Relaxed structures from a DFT study of one impact of a neutral 25 eV Ar atom on a rearranged form of amorphous SiO2 with F; incident along the normal, aimed at a point 0.1 Å from the middle of the widest gap between the top atoms, on a line that passes 1.84 Å from F 0.5 Å below the top and 1.56 Å from O 1.2 Å below the top

They can include metastable forms, forms that only their symmetry keeps from distorting, and reference structures, such as a clean host or a free molecule. Many lattices were held, and may come from another functional. Learned potentials proposed many of the starting structures, and made any amorphous part.

A slab after an impact (12 F, 12 H, 108 O and 58 Si atoms), relaxed in r2SCAN with the first 38 atoms held:
190
Lattice="11.8639 12.0409 0 -12.2324 12.0409 0 0 0 24.7" pbc="T T F"
H -5.553 8.504 2
H 6.495 8.504 2
H 1.397 2.37 2.221
H -0.609 11.547 2.235
H 1.212 14.411 2.221
H -6.341 16.294 2.189
H 5.707 16.294 2.189
H -0.793 23.588 2.235
O 0.269 11.59 2.618
O 0.085 23.631 2.618
O 0.771 2.226 2.933
O 0.587 14.267 2.933
O -4.071 15.686 3.092
O 7.977 15.686 3.092
H -1.415 4.226 3.212
H -1.599 16.267 3.212
Si -5.477 8.685 3.449
Si 6.571 8.685 3.449
Si -5.627 15.999 3.436
Si 6.421 15.999 3.436
O -4.856 10.182 3.744
O 7.192 10.182 3.744
Si -11.461 12.805 3.654
Si 0.587 12.805 3.654
H 2.94 4.14 3.884
H 2.756 16.181 3.884
Si -2.604 3.98 4.027
Si -2.789 16.021 4.027
O -4.499 7.546 4.092
O -6.972 8.57 4.086
O 5.076 8.57 4.086
O -6.291 14.709 4.147
O 5.757 14.709 4.147
O -4.683 19.587 4.092
O -9.996 12.446 4.21
O 2.052 12.446 4.21
O -5.744 17.223 4.481
O 6.304 17.223 4.481
O -3.177 12.18 4.56
O 8.886 12.173 4.598
O -0.364 0.883 4.786
O -2.955 5.391 4.789
O -0.57 12.864 4.784
O -3.139 17.421 4.794
O -2.361 2.662 4.924
O -2.514 14.703 4.917
Si -4.363 6.187 4.972
Si -4.15 10.945 5.005
Si 7.819 11.009 5.025
Si -4.547 18.222 4.975
O -8.221 10.636 5.108
O 3.768 10.698 5.113
Si -2.084 13.187 5.241
Si 9.992 13.181 5.244
Si 2.76 4.256 5.298
Si 2.596 16.267 5.331
Si -7.752 9.135 5.405
Si 4.305 9.201 5.377
Si -8.993 12.023 5.417
Si 2.964 12.041 5.465
O -7.788 13.095 5.549
Si 4.945 14.538 5.539
O -1.462 21.482 5.52
O 2.65 5.818 5.629
O 4.105 13.191 5.607
Si -7.062 14.525 5.568
O 6.527 11.855 5.692
O 2.3 17.795 5.66
O 2.777 20.322 5.726
O 2.995 8.343 5.774
O 1.457 3.523 5.938
O -3.192 9.931 5.854
O -8.14 15.664 5.937
O -5.315 11.482 6.025
O 1.423 15.373 6.019
O 4.053 15.797 5.953
O 8.31 10.179 6.29
O -4.734 18.477 6.548
O -4.54 6.426 6.55
Si 2.932 6.994 6.665
O -6.75 8.921 6.71
O 5.322 9.154 6.657
Si 2.582 19.019 6.655
Si -2.415 21.577 6.719
O -9.812 11.903 6.809
O 2.11 11.999 6.84
O -6.013 14.696 6.771
O -2.074 13.139 6.876
O 10.062 13.183 6.877
O 5.99 14.203 6.863
Si 6.259 12.387 7.154
O -0.915 15.516 7.262
O -0.702 3.515 7.413
O 4.385 6.795 7.395
O 8.523 15.297 7.425
Si 0.919 3.387 7.462
Si -3.015 9.775 7.46
O -3.54 15.311 7.468
Si 0.684 15.406 7.476
O 3.986 18.728 7.454
O -2.977 20.231 7.516
O 1.704 7.105 7.714
Si -5.294 11.597 7.653
Si -2.128 14.549 7.725
O 1.36 19.182 7.697
Si -1.889 2.499 7.753
O -3.059 8.216 7.824
Si 5.251 8.089 7.904
O -1.591 10.358 7.938
Si -4.921 14.594 7.915
Si -4.145 19.218 7.864
Si -4.111 7.012 7.993
Si -6.959 7.92 7.999
Si 7.265 14.512 7.995
O -1.914 22.492 8.014
O 1.399 1.987 8.075
O 5.093 11.818 8.085
O 7.515 12.882 8.062
O -4.632 13.003 8.096
O -4.285 10.459 8.217
Si -10.3 12.505 8.23
O 1.021 14.019 8.224
O -6.769 11.475 8.309
Si 1.649 12.542 8.305
O 1.419 4.59 8.424
O 1.185 16.645 8.384
O 6.715 7.809 8.497
O -5.54 7.449 8.629
Si 1.062 6.118 8.827
O -11.5 11.623 8.838
Si 0.795 18.165 8.832
O -3.268 6.003 8.944
O -0.55 6.347 8.87
O 0.527 11.576 8.943
O -3.519 18.197 8.972
O -0.805 18.327 8.981
O 4.327 8.725 9.069
O -7.817 8.614 9.177
O -9.013 12.557 9.227
O -1.91 2.172 9.326
Si -0.881 10.865 9.305
O 2.957 12.639 9.269
O -2.002 14.255 9.306
Si -1.016 22.906 9.252
O -5.373 15.12 9.382
O 6.766 15.058 9.409
Si 4.433 12.084 9.591
Si -7.568 11.971 9.654
Si -1.884 6.172 9.782
Si -2.172 18.318 9.858
O -0.547 9.583 10.222
O -1.909 11.784 10.152
O 10.285 11.793 10.23
O 1.565 18.474 10.223
O -0.545 21.653 10.187
O 1.75 6.444 10.256
O -6.657 13.059 10.429
O 5.401 13.09 10.399
Si -2.424 13.273 10.517
F -1.771 4.835 10.609
Si 4.224 9.202 10.592
O 4.308 10.808 10.55
Si 9.669 13.222 10.573
Si -5.427 14.085 10.646
Si -7.902 9.136 10.702
O -7.796 10.741 10.681
Si 6.673 14.033 10.703
O -1.943 7.406 10.824
O -4.012 13.307 10.83
F -2.128 17.04 10.79
O -2.198 19.642 10.789
O 8.062 13.226 10.887
O 2.833 8.693 11.23
Si -0.956 8.561 11.394
Si -1.102 20.69 11.354
O 2.587 20.664 11.366
Si 1.872 7.423 11.536
F 5.446 8.706 11.454
F -6.7 8.582 11.563
Si 1.618 19.384 11.56
F -1.461 1.744 11.847
F -1.645 13.762 11.796
O 0.409 7.935 11.989
F -5.689 14.921 11.951
F 6.37 14.913 11.964
O 0.152 19.889 11.984
F -1.717 9.315 12.549
F -1.778 21.507 12.522
F 2.493 6.596 12.723
F 2.172 18.482 12.728
